Relaxed structures from a DFT study of an N vacancy near the interface of Si3N4 on the polar faces of Al0.25Ga0.75N

They can include metastable forms and reference structures, such as a clean host or a free molecule. Learned potentials proposed many of the starting structures, and made any amorphous part.

A periodic cell (Al20Ga55H21N145Si50, charge +3), relaxed in r2SCAN:
291
Lattice="11.4786 0 0 -0.4415 11.4701 0 -0.3003 -0.2072 23.7841" pbc="T T T"
H 7.373 10.241 0.007
N 10.257 1.2 0.431
N 9.245 4.359 0.593
N 0.127 6.6 0.586
N 7.038 1.946 0.728
N 6.164 4.997 0.727
N 3.889 2.678 0.844
N 10.617 9.661 0.833
N 4.353 11.048 0.755
N 1.685 0.381 0.93
N 0.813 3.49 0.928
N 3.15 5.777 0.865
N 8.359 7.334 0.943
N 5.3 8.019 0.895
N 2.176 8.869 0.855
N 7.523 10.39 0.992
Ga 8.77 2.459 1.25
Al 9.293 10.944 1.333
Ga 6.587 0.247 1.417
Al 0.463 1.625 1.4
Ga 5.75 3.154 1.398
Ga 10.995 4.85 1.433
Ga 7.89 5.527 1.449
Al 4.813 6.245 1.433
Ga 1.879 7.028 1.433
Ga 10.193 7.846 1.38
Al 0.9 10.162 1.447
Ga 3.405 0.858 1.459
Ga 2.687 4.086 1.51
Ga 3.957 9.307 1.505
Ga 7.028 8.609 1.57
N 8.834 2.497 3.231
N 9.271 10.924 3.23
N 0.401 1.727 3.286
N 5.709 3.3 3.339
N 10.999 4.827 3.32
N 4.86 6.304 3.349
N 10.148 7.826 3.306
N 0.906 10.057 3.337
N 6.57 0.189 3.353
N 3.531 0.934 3.388
N 2.628 4.046 3.423
N 7.872 5.518 3.353
N 1.79 7.086 3.388
N 3.941 9.302 3.418
N 6.989 8.593 3.459
Ga 7.036 1.992 3.943
Ga 1.731 0.423 3.958
Ga 10.136 1.224 3.96
Ga 3.953 2.73 4.006
Ga 0.85 3.496 3.984
Ga 9.239 4.262 3.973
Al 6.126 5.036 3.974
Al 3.092 5.812 3.975
Ga 0.012 6.591 4.015
Ga 8.371 7.32 3.992
Al 5.254 8.057 4.022
Al 2.183 8.841 4.018
Ga 10.591 9.64 3.954
Ga 7.493 10.419 3.982
Ga 4.389 11.126 4.045
N 1.726 0.451 5.908
N 10.126 1.22 5.897
N 7.018 1.949 5.899
N 3.929 2.741 5.934
N 0.809 3.535 5.924
N 9.283 4.288 5.905
N 6.137 5.034 5.853
N 3.034 5.834 5.872
N 0.004 6.548 5.949
N 8.367 7.347 5.915
N 5.221 8.116 5.893
N 2.196 8.842 5.907
N 10.568 9.644 5.89
N 7.451 10.448 5.921
N 4.401 11.12 5.987
Al 6.576 0.206 6.541
Ga 8.789 2.489 6.526
Ga 5.7 3.254 6.546
Ga 2.602 4.04 6.544
Al 11.014 4.792 6.534
Ga 7.9 5.547 6.509
Ga 4.81 6.311 6.537
Al 1.754 7.088 6.513
Ga 10.143 7.865 6.542
Ga 7.004 8.634 6.511
Al 3.925 9.355 6.534
Ga 3.486 0.958 6.579
Ga 0.414 1.73 6.573
Ga 0.864 10.136 6.569
Ga 9.239 10.908 6.553
N 6.553 0.22 8.439
N 11.014 4.789 8.424
N 7.845 5.554 8.439
N 1.749 7.094 8.394
N 6.963 8.625 8.45
N 3.943 9.328 8.419
N 3.442 1.008 8.535
N 0.438 1.7 8.536
N 8.775 2.502 8.46
N 5.648 3.288 8.498
N 2.631 4.006 8.497
N 4.847 6.315 8.486
N 10.128 7.91 8.476
N 0.869 10.193 8.535
N 9.23 10.915 8.496
Ga 9.219 4.313 9.029
Ga -0.017 6.603 9.029
Ga 8.335 7.364 9.015
Al 5.239 8.089 9.037
Ga 10.107 1.236 9.111
Ga 6.995 2.005 9.097
Al 3.917 2.762 9.119
Ga 0.861 3.516 9.141
Al 6.123 5.036 9.061
Ga 3.042 5.813 9.105
Ga 2.175 8.856 9.12
Ga 7.443 10.41 9.08
Ga 4.323 11.135 9.061
Al 1.738 0.458 9.18
Ga 10.578 9.694 9.188
N 8.355 7.398 10.925
N 5.215 8.091 10.925
N 3.909 2.783 11.028
N 9.204 4.322 10.952
N 6.132 5.018 10.955
N -0.003 6.65 10.951
N 7.429 10.426 11.041
N 4.257 11.059 11
N 1.703 0.469 11.116
N 10.081 1.303 11.053
N 7.039 2.001 11.069
N 0.825 3.501 11.14
N 2.976 5.844 11.056
N 2.188 8.81 11.089
N 10.567 9.766 11.207
Ga 10.978 4.875 11.51
Ga 6.985 8.612 11.549
Ga 6.46 0.188 11.56
Al 8.793 2.584 11.564
Ga 5.677 3.258 11.649
Ga 7.869 5.633 11.559
Ga 4.79 6.279 11.576
Ga 10.116 7.911 11.589
Al 3.935 9.278 11.602
Ga 3.494 0.985 11.704
Al 0.357 1.718 11.663
Al 1.68 7.075 11.677
Ga 9.133 11.036 11.732
Ga 2.598 4.07 11.801
Ga 0.95 10.125 11.85
H 0.229 1.527 13.245
H 3.815 1.214 13.326
N 6.019 0.045 13.38
N 8.951 2.95 13.369
N 10.799 5.211 13.445
N 6.972 8.294 13.441
N 8.074 5.783 13.478
N 4.985 6.121 13.495
N 10.008 7.822 13.488
N 1.4 7.155 13.562
N 4.062 8.709 13.566
N 2.89 4.317 13.699
N 8.968 0.032 13.783
N 5.511 3.2 13.762
N 1.58 9.843 13.809
H -0.021 4.533 13.852
Si 9.148 4.571 13.882
H 4.265 9.652 13.94
H 6.476 3.44 14.015
Si 8.398 7.426 13.953
Si 5.49 7.632 14.04
Si -0.208 6.84 14.105
H 0.438 2.644 14.287
Si 4.487 4.689 14.257
Si 2.39 8.354 14.296
H 9.238 10.979 14.334
Si 5.481 1.383 14.381
Si 6.888 11.268 14.416
Si 8.78 1.742 14.547
N 0.514 3.379 15.011
N 7.181 1.442 15.094
Si 0.868 10.605 15.082
Si 2.107 3.941 15.151
N 1.466 0.803 15.393
N 10.634 10.62 15.532
N 9.193 4.325 15.556
N 8.461 7.921 15.649
N 6.508 10.252 15.697
N 4.574 0.501 15.771
N 10.031 1.815 15.787
N 3.248 2.771 15.774
N 5.723 7.683 15.767
N -0.416 6.782 15.892
Si 10.576 3.429 15.978
N 4.559 4.866 16.021
N 2.816 8.025 16.006
Si -0.156 0.785 16.124
H 9.147 5.181 16.085
Si 2.936 1.201 16.185
Si 7.051 8.71 16.175
N 1.829 5.277 16.332
H 7.004 5.546 16.642
Si 9.749 7.575 16.688
Si 4.385 7.924 16.724
N 1.273 10.005 16.718
Si 5.224 10.915 16.705
H 6.25 2.158 16.909
Si 4.357 3.381 16.919
Si 3.317 5.441 17.143
Si 0.364 5.718 17.061
Si -0.369 10.166 17.127
Si 2.54 9.182 17.377
N 4.266 9.592 17.356
N 10.937 4.157 17.482
N 5.535 2.4 17.606
N 2.471 1.389 17.846
N 9.224 6.393 17.829
N 10.31 8.849 17.774
N -0.157 0.267 17.872
Si 7.654 5.717 17.936
N 7.242 9.027 17.863
N 6.853 0.236 17.979
N 4.049 6.721 17.993
H 1.907 0.632 18.207
N 3.287 4.049 18.171
H 8.585 1.804 18.607
Si 9.669 3.729 18.653
N 0.361 6.578 18.679
Si 7.423 10.538 18.663
N 7.986 4.237 18.758
Si 2.41 2.768 18.872
Si 5.864 1.293 18.957
N 9.49 2.062 19.003
N 6.766 6.681 19.017
N 2.097 8.851 19.09
Si 10.199 6.312 19.216
Si 10.421 0.648 19.316
Si 6.563 8.326 19.266
Si 5.08 6.447 19.385
Si 9.959 9.225 19.39
N 9.021 10.669 19.377
N 4.92 -0.029 19.75
Si 0.959 7.746 19.786
N 0.879 2.78 19.874
N 10.226 4.762 19.946
N 5.366 4.842 20.006
N 3.51 2.372 20.129
Si 6.988 4.002 20.137
N 9.582 7.68 20.122
N 5.038 8.092 20.053
N 6.731 9.866 20.096
N 6.235 2.449 20.222
N 2.103 0.197 20.399
N 0.062 9.32 20.354
Si 1.862 9.999 20.418
Si 3.728 0.759 20.635
Si 4.751 3.363 20.612
Si 4.833 9.775 20.611
Si -0.098 3.891 20.772
Si 1.09 1.404 21.024
N 10.987 0.711 21.077
H -0.284 9.222 21.309
N 0.96 7.181 21.485
N 3.203 9.816 21.516
H 1.847 6.706 21.68
Si 8.924 7.514 21.652
Si 7.241 10.193 21.723
N 7.422 4.361 21.872
N 8.357 0.322 22.023
N 0.619 4.713 22.132
N 10.278 3.013 22.18
N 8.181 8.827 22.228
N 5.568 10.181 22.204
N 4.091 0.906 22.304
N 4.524 3.643 22.288
H 5.532 6.118 22.347
N 9.633 6.099 22.313
Si 9.855 1.141 22.379
N 1.708 2.212 22.442
H 7.592 0.844 22.474
Si 8.976 4.411 22.64
Si -0.076 6.205 22.609
Si 5.806 4.726 22.766
Si 4.086 10.809 22.802
Si 3.48 2.372 22.918
Si 0.52 3.275 23.046
H 1.945 8.65 23.618
H 10.312 9.468 23.596
H 7.927 7.255 23.729
H 5.029 7.883 23.66

A periodic cell (Al20Ga55H21N145Si50, charge +2, net moment 1 μB), relaxed in r2SCAN:
291
Lattice="11.4786 0 0 -0.4415 11.4701 0 -0.3003 -0.2072 23.7841" pbc="T T T"
H 7.427 10.213 0.004
N 10.255 1.202 0.427
N 9.246 4.36 0.595
N 0.124 6.605 0.591
N 7.034 1.952 0.745
N 6.165 4.997 0.733
N 3.89 2.679 0.848
N 10.62 9.659 0.838
N 4.36 11.048 0.755
N 1.689 0.383 0.938
N 0.814 3.494 0.927
N 3.153 5.776 0.88
N 8.357 7.334 0.943
N 5.3 8.017 0.895
N 2.181 8.869 0.851
N 7.528 10.389 0.994
Ga 8.774 2.462 1.232
Al 9.299 10.94 1.323
Ga 6.595 0.244 1.402
Al 0.461 1.628 1.389
Ga 5.748 3.158 1.4
Ga 10.993 4.858 1.424
Ga 7.895 5.524 1.448
Al 4.817 6.243 1.431
Ga 1.872 7.027 1.422
Ga 10.194 7.847 1.367
Al 0.896 10.16 1.431
Ga 3.411 0.856 1.452
Ga 2.682 4.083 1.508
Ga 3.959 9.308 1.497
Ga 7.032 8.609 1.561
N 8.834 2.497 3.229
N 9.272 10.925 3.23
N 6.572 0.187 3.349
N 0.401 1.727 3.283
N 5.707 3.301 3.347
N 10.999 4.826 3.319
N 10.146 7.824 3.305
N 0.906 10.055 3.332
N 3.533 0.932 3.387
N 2.628 4.044 3.425
N 7.872 5.516 3.358
N 4.862 6.304 3.353
N 1.79 7.086 3.387
N 3.942 9.301 3.416
N 6.99 8.591 3.456
Ga 1.73 0.42 3.944
Ga 7.038 1.99 3.933
Ga 10.59 9.637 3.944
Ga 10.135 1.225 3.953
Ga 3.953 2.728 4.003
Ga 0.847 3.496 3.978
Ga 9.24 4.26 3.968
Al 6.127 5.035 3.974
Al 3.092 5.812 3.967
Ga 0.011 6.59 4.009
Ga 8.372 7.319 3.987
Al 5.255 8.056 4.018
Al 2.183 8.84 4.01
Ga 7.495 10.418 3.974
Ga 4.392 11.124 4.038
N 1.726 0.449 5.903
N 10.125 1.219 5.896
N 7.018 1.947 5.897
N 3.928 2.739 5.935
N 0.808 3.533 5.923
N 9.282 4.287 5.906
N 6.137 5.032 5.855
N 3.033 5.832 5.87
N 0.003 6.547 5.948
N 8.365 7.345 5.915
N 5.22 8.114 5.892
N 2.196 8.84 5.904
N 10.567 9.642 5.886
N 7.451 10.445 5.919
N 4.401 11.118 5.984
Al 6.576 0.204 6.537
Ga 8.788 2.487 6.522
Ga 5.7 3.251 6.543
Ga 2.601 4.038 6.54
Al 11.013 4.79 6.531
Ga 7.9 5.545 6.507
Ga 4.809 6.309 6.534
Al 1.754 7.086 6.508
Ga 10.142 7.863 6.538
Ga 7.004 8.633 6.508
Al 3.924 9.354 6.531
Ga 9.238 10.906 6.548
Ga 3.485 0.954 6.574
Ga 0.414 1.728 6.567
Ga 0.862 10.134 6.562
N 6.552 0.218 8.438
N 11.013 4.786 8.423
N 7.843 5.551 8.44
N 1.749 7.091 8.393
N 3.941 9.326 8.418
N 3.44 1.004 8.533
N 0.436 1.697 8.533
N 8.773 2.499 8.46
N 5.647 3.286 8.498
N 2.63 4.004 8.496
N 4.846 6.312 8.487
N 10.126 7.907 8.475
N 6.961 8.623 8.45
N 0.867 10.189 8.53
N 9.228 10.911 8.495
Ga 9.218 4.31 9.028
Ga -0.018 6.601 9.028
Ga 8.333 7.361 9.015
Al 5.237 8.087 9.037
Ga 10.106 1.233 9.108
Ga 6.993 2.002 9.097
Al 3.915 2.758 9.119
Ga 0.86 3.512 9.14
Al 6.121 5.033 9.062
Ga 3.04 5.811 9.106
Ga 2.173 8.854 9.119
Ga 7.441 10.409 9.082
Ga 4.322 11.133 9.064
Al 1.736 0.453 9.175
Ga 10.576 9.691 9.188
N -0.005 6.647 10.949
N 8.352 7.395 10.925
N 5.212 8.087 10.925
N 3.907 2.778 11.026
N 9.204 4.319 10.952
N 6.13 5.014 10.959
N 7.424 10.424 11.046
N 4.256 11.056 11.003
N 1.696 0.462 11.104
N 10.077 1.299 11.05
N 7.037 2 11.07
N 0.825 3.496 11.14
N 2.974 5.842 11.057
N 2.186 8.808 11.088
N 10.564 9.761 11.207
Ga 10.979 4.873 11.512
Ga 6.455 0.188 11.57
Al 8.792 2.581 11.565
Ga 7.868 5.63 11.564
Ga 4.788 6.277 11.582
Ga 10.113 7.906 11.592
Ga 6.982 8.607 11.552
Al 3.933 9.276 11.604
Ga 3.481 0.979 11.715
Al 0.355 1.71 11.659
Ga 5.671 3.252 11.652
Al 1.677 7.074 11.68
Ga 9.13 11.031 11.736
Ga 2.598 4.065 11.805
Ga 0.947 10.123 11.856
H 0.231 1.508 13.24
H 3.737 1.183 13.311
N 6.026 0.068 13.394
N 8.954 2.944 13.368
N 10.802 5.21 13.444
N 6.97 8.288 13.441
N 8.076 5.778 13.482
N 4.987 6.121 13.501
N 10.003 7.818 13.489
N 1.397 7.156 13.562
N 4.06 8.71 13.567
N 2.891 4.319 13.702
N 8.975 0.024 13.787
N 5.512 3.196 13.777
N 1.572 9.842 13.812
H -0.019 4.531 13.855
Si 9.154 4.567 13.883
H 4.26 9.652 13.946
H 6.478 3.448 14.015
Si 8.395 7.423 13.964
Si -0.21 6.84 14.115
Si 5.488 7.633 14.052
H 0.449 2.63 14.288
Si 4.484 4.693 14.269
Si 2.386 8.355 14.303
H 9.247 10.974 14.342
Si 5.524 1.395 14.425
Si 6.895 11.26 14.429
Si 8.798 1.736 14.552
N 0.519 3.374 15.001
N 7.205 1.44 15.114
Si 0.866 10.599 15.095
Si 2.106 3.944 15.156
N 1.472 0.797 15.402
N 10.634 10.617 15.544
N 9.21 4.318 15.551
N 8.457 7.921 15.655
N 6.506 10.245 15.705
N 4.587 0.512 15.781
N 10.046 1.81 15.785
N 3.249 2.775 15.778
N 5.72 7.682 15.777
N -0.421 6.787 15.894
Si 10.59 3.423 15.98
N 4.547 4.875 16.03
N 2.813 8.028 16.004
Si -0.148 0.778 16.143
H 9.17 5.173 16.083
Si 2.941 1.205 16.193
Si 7.051 8.705 16.201
N 1.813 5.277 16.331
H 7.069 5.444 16.564
Si 9.745 7.578 16.704
Si 4.377 7.924 16.733
N 1.268 9.994 16.724
Si 5.228 10.913 16.725
H 6.26 2.181 16.927
Si 4.352 3.39 16.932
Si 3.294 5.446 17.149
Si 0.35 5.722 17.077
Si -0.375 10.16 17.145
Si 2.533 9.177 17.396
N 4.259 9.592 17.36
N 10.943 4.151 17.481
N 5.534 2.411 17.615
N 9.22 6.374 17.816
N 10.3 8.85 17.792
N -0.144 0.269 17.88
N 2.477 1.392 17.853
Si 7.652 5.679 17.878
N 7.254 9.03 17.879
N 6.851 0.236 17.984
N 3.999 6.733 18.001
H 1.917 0.633 18.215
N 3.278 4.053 18.175
H 8.582 1.81 18.638
Si 9.675 3.732 18.658
N 0.341 6.582 18.682
Si 7.423 10.537 18.678
N 7.987 4.232 18.759
Si 2.41 2.769 18.885
N 6.701 6.666 18.854
Si 5.865 1.296 18.967
N 9.501 2.064 18.998
N 2.088 8.851 19.101
Si 10.166 6.332 19.236
Si 10.422 0.646 19.324
Si 6.617 8.287 19.294
Si 5.07 6.447 19.361
Si 9.94 9.211 19.428
N 9.023 10.677 19.366
N 4.934 -0.025 19.755
Si 0.931 7.753 19.798
N 0.888 2.788 19.881
N 10.228 4.763 19.941
N 5.37 4.851 20.012
N 3.521 2.371 20.131
Si 6.994 4.011 20.145
N 9.556 7.68 20.131
N 5.076 8.071 20.065
N 6.744 9.861 20.114
N 6.24 2.454 20.225
N 2.113 0.195 20.413
N 0.058 9.323 20.376
Si 1.868 9.992 20.439
Si 3.739 0.755 20.642
Si 4.758 3.368 20.617
Si 4.884 9.765 20.625
Si -0.095 3.904 20.778
Si 1.095 1.407 21.029
N 10.994 0.72 21.076
H -0.313 9.209 21.322
N 0.955 7.182 21.486
N 3.234 9.818 21.517
Si 8.639 7.49 21.6
H 1.819 6.662 21.66
Si 7.318 10.243 21.731
N 7.419 4.333 21.886
N 8.339 0.427 21.958
N 0.622 4.732 22.134
N 10.294 3.023 22.184
N 8.427 9.048 22.224
N 5.609 10.197 22.213
N 4.1 0.908 22.311
H 7.548 0.986 22.295
N 4.527 3.642 22.293
N 9.618 6.112 22.311
Si 9.85 1.175 22.363
N 1.714 2.22 22.447
H 5.529 6.112 22.355
Si 8.982 4.463 22.634
Si -0.126 6.223 22.593
Si 5.817 4.725 22.766
Si 4.117 10.81 22.798
Si 3.483 2.373 22.918
Si 0.522 3.29 23.04
H 1.947 8.645 23.614
H 10.228 9.445 23.6
H 7.945 7.209 23.719
H 5.033 7.877 23.659

A periodic cell (Al20Ga55H21N145Si50, charge +1), relaxed in r2SCAN:
291
Lattice="11.4786 0 0 -0.4415 11.4701 0 -0.3003 -0.2072 23.7841" pbc="T T T"
H 7.29 10.244 0.027
N 10.191 1.122 0.518
N 0.006 6.563 0.627
N 9.187 4.343 0.735
N 6.988 1.932 0.781
N 3.829 2.676 0.84
N 6.107 4.986 0.764
N 2.109 8.843 0.843
N 10.55 9.621 0.842
N 4.285 11.039 0.765
N 0.74 3.432 0.923
N 3.087 5.751 0.933
N 5.23 7.996 0.898
N 1.626 0.364 0.957
N 8.294 7.322 0.952
N 7.455 10.369 1.015
Ga 8.737 2.435 1.278
Al 9.237 10.904 1.345
Ga 6.526 0.229 1.422
Ga 3.348 0.854 1.447
Al 0.389 1.6 1.418
Ga 5.689 3.143 1.405
Al 4.755 6.221 1.442
Ga 1.783 6.998 1.396
Ga 10.121 7.81 1.386
Al 0.829 10.134 1.426
Ga 2.574 4.046 1.484
Ga 10.95 4.804 1.468
Ga 7.842 5.524 1.476
Ga 3.888 9.288 1.489
Ga 6.969 8.581 1.555
N 0.349 1.702 3.314
N 8.781 2.473 3.273
N 10.092 7.805 3.328
N 0.852 10.036 3.333
N 9.215 10.895 3.252
N 6.516 0.171 3.368
N 3.482 0.921 3.387
N 5.656 3.287 3.357
N 2.57 4.021 3.421
N 10.959 4.8 3.362
N 7.818 5.508 3.389
N 4.813 6.291 3.364
N 1.73 7.072 3.382
N 3.887 9.286 3.413
N 6.934 8.575 3.459
Ga 1.682 0.401 3.944
Ga 6.986 1.976 3.942
Al 3.036 5.793 3.942
Ga 10.539 9.615 3.95
Ga 10.083 1.198 3.968
Ga 3.898 2.719 3.997
Ga 0.802 3.473 3.994
Ga 9.19 4.246 3.98
Al 6.077 5.023 3.981
Ga -0.038 6.572 4.015
Ga 8.318 7.308 3.995
Al 5.202 8.043 4.015
Al 2.13 8.82 4.002
Ga 7.44 10.397 3.977
Ga 4.335 11.109 4.035
N 1.688 0.438 5.906
N 10.085 1.207 5.911
N 6.976 1.938 5.907
N 3.888 2.73 5.935
N 0.77 3.521 5.939
N 9.242 4.278 5.921
N 6.095 5.021 5.864
N 2.991 5.82 5.859
N 8.324 7.339 5.924
N 5.179 8.106 5.893
N 2.156 8.829 5.901
N 10.527 9.633 5.892
N 7.41 10.435 5.924
N -0.037 6.537 5.957
N 4.36 11.109 5.984
Al 6.537 0.196 6.533
Ga 8.749 2.478 6.525
Ga 5.659 3.24 6.542
Ga 2.563 4.03 6.535
Al 10.975 4.781 6.534
Ga 7.861 5.537 6.506
Ga 4.764 6.299 6.523
Al 1.714 7.074 6.498
Ga 10.104 7.854 6.535
Ga 6.965 8.624 6.505
Al 3.885 9.347 6.523
Ga 9.199 10.896 6.548
Ga 3.448 0.946 6.568
Ga 0.376 1.717 6.567
Ga 0.824 10.124 6.555
N 6.527 0.216 8.435
N 10.985 4.783 8.427
N 7.815 5.549 8.439
N 1.719 7.086 8.384
N 6.938 8.622 8.447
N 3.915 9.325 8.411
N 3.415 1.003 8.527
N 0.408 1.7 8.532
N 8.746 2.498 8.463
N 5.62 3.281 8.499
N 2.604 4.001 8.495
N 4.817 6.307 8.479
N 10.098 7.905 8.47
N 0.836 10.188 8.521
N 9.202 10.912 8.495
Ga 9.191 4.309 9.028
Ga -0.05 6.599 9.022
Ga 8.31 7.356 9.009
Al 5.216 8.084 9.018
Ga 10.08 1.234 9.108
Ga 6.97 1.999 9.094
Al 3.889 2.756 9.114
Ga 0.835 3.514 9.14
Al 6.097 5.03 9.053
Ga 3.012 5.808 9.094
Ga 2.143 8.852 9.096
Ga 7.418 10.409 9.075
Ga 4.299 11.135 9.056
Al 1.708 0.456 9.159
Ga 10.546 9.688 9.18
N 6.118 5.014 10.949
N -0.032 6.652 10.942
N 8.343 7.392 10.917
N 5.209 8.088 10.901
N 10.063 1.313 11.049
N 3.893 2.782 11.021
N 9.186 4.327 10.95
N 2.954 5.85 11.047
N 7.42 10.43 11.035
N 4.252 11.066 10.995
N 1.674 0.477 11.073
N 7.028 2.002 11.068
N 0.815 3.512 11.146
N 2.166 8.816 11.057
N 10.541 9.763 11.193
Ga 10.957 4.881 11.522
Ga 4.772 6.281 11.549
Ga 6.984 8.612 11.53
Ga 6.452 0.187 11.568
Al 8.781 2.594 11.571
Ga 5.66 3.251 11.634
Ga 7.854 5.635 11.568
Ga 10.095 7.913 11.603
Al 3.92 9.282 11.552
Ga 3.458 0.975 11.712
Al 0.344 1.723 11.652
Al 1.65 7.086 11.653
Ga 9.125 11.043 11.736
Ga 2.599 4.073 11.8
Ga 0.922 10.145 11.811
H 0.227 1.536 13.234
H 3.66 1.141 13.283
N 6.1 0.085 13.406
N 8.946 2.977 13.375
N 10.781 5.232 13.449
N 6.985 8.317 13.419
N 8.055 5.793 13.486
N 4.993 6.145 13.459
N 1.367 7.201 13.524
N 9.985 7.837 13.506
N 4.051 8.754 13.48
N 2.949 4.335 13.703
N 1.525 9.919 13.726
N 9.036 0.047 13.765
N 5.57 3.205 13.772
H -0.033 4.561 13.867
Si 9.137 4.597 13.922
H 4.26 9.691 13.867
H 6.546 3.47 13.957
Si 8.384 7.434 13.993
Si 5.485 7.673 13.982
Si -0.224 6.86 14.132
Si 2.346 8.444 14.205
H 0.468 2.713 14.306
Si 4.553 4.718 14.272
H 9.331 11.022 14.334
Si 5.65 1.422 14.442
Si 6.982 11.232 14.432
Si 8.857 1.757 14.55
N 0.543 3.459 15.011
Si 0.841 10.695 15.02
N 7.284 1.422 15.148
Si 2.149 3.992 15.17
N 1.511 0.886 15.363
N 10.622 10.717 15.487
N 9.18 4.35 15.592
N 4.681 0.592 15.739
N 5.687 7.697 15.691
N 8.447 7.848 15.71
N 6.646 10.217 15.733
N 10.091 1.877 15.772
N 3.335 2.851 15.781
N -0.405 6.769 15.904
N 2.772 8.209 15.859
Si 10.598 3.496 16.012
N 4.684 4.933 16.036
Si -0.111 0.852 16.15
Si 3.01 1.262 16.136
H 8.999 5.135 16.202
N 1.937 5.32 16.309
Si 7.032 8.618 16.261
Si 4.324 8.058 16.556
N 1.227 10.101 16.63
Si 5.338 10.957 16.672
Si 9.764 7.542 16.764
H 6.384 2.176 16.924
Si 4.489 3.443 16.932
Si 3.418 5.51 17.148
Si 0.467 5.747 17.071
Si -0.407 10.198 17.089
N 4.277 9.704 17.166
Si 2.546 9.381 17.252
N 11.037 4.184 17.486
N 5.647 2.394 17.604
H 6.73 6.048 17.665
N 2.582 1.429 17.797
N 10.331 8.874 17.767
N -0.155 0.3 17.852
N 3.905 6.972 17.86
N 6.911 0.141 17.985
N 9.319 6.417 17.98
N 7.073 8.798 17.979
H 2.013 0.69 18.188
N 3.441 4.12 18.172
H 8.771 1.966 18.397
Si 7.812 5.914 18.648
N 0.595 6.627 18.587
Si 7.425 10.369 18.712
Si 9.944 3.8 18.844
Si 5.94 1.238 18.927
Si 2.591 2.795 18.852
N 9.586 2.113 18.994
N 2.373 9.116 18.963
N 8.27 4.317 19.089
Si 10.384 0.63 19.302
Si 10.491 6.424 19.267
Si 3.391 7.714 19.335
N 9.036 10.607 19.353
Si 6.461 8.184 19.525
Si 10.158 9.22 19.47
N 4.969 0.014 19.757
N 1.131 2.908 19.831
N 5.75 4.639 19.971
N 10.633 4.854 19.993
N 4.828 8.287 20.006
N 3.715 2.376 20.057
Si 1.603 6.475 20.117
N 7.405 6.866 20.097
N 6.382 2.34 20.212
N 9.863 7.719 20.214
N 6.701 9.818 20.165
N 2.133 0.311 20.33
Si 7.231 3.855 20.349
Si 1.793 10.062 20.316
N 0.074 9.749 20.383
Si 3.744 0.78 20.641
Si 0.733 4.439 20.557
Si 4.852 9.931 20.631
Si 4.907 3.346 20.652
Si 1.091 1.51 20.945
N 10.976 0.82 21.04
H -0.302 10.493 20.988
Si 8.633 7.338 21.36
H 0.377 8.095 21.381
N 0.704 7.142 21.545
N 3.158 9.912 21.475
Si 7.268 10.092 21.783
N 8.361 0.259 22.049
N 7.416 4.112 22.08
N 8.154 8.712 22.206
N 5.542 10.226 22.244
N 4.066 0.938 22.318
N 4.522 3.634 22.288
N 0.578 4.699 22.285
H 5.624 6.047 22.305
N 9.461 5.987 22.293
Si 9.808 1.165 22.425
N 1.646 2.24 22.421
N 10.095 2.917 22.44
H 7.581 0.768 22.486
Si -0.264 6.153 22.629
Si 8.978 4.308 22.756
Si 5.836 4.67 22.802
Si 4.027 10.819 22.804
Si 3.406 2.393 22.907
Si 0.323 3.218 23.001
H 1.875 8.612 23.606
H 10.19 9.384 23.603
H 7.951 7.257 23.725
H 4.966 7.847 23.662
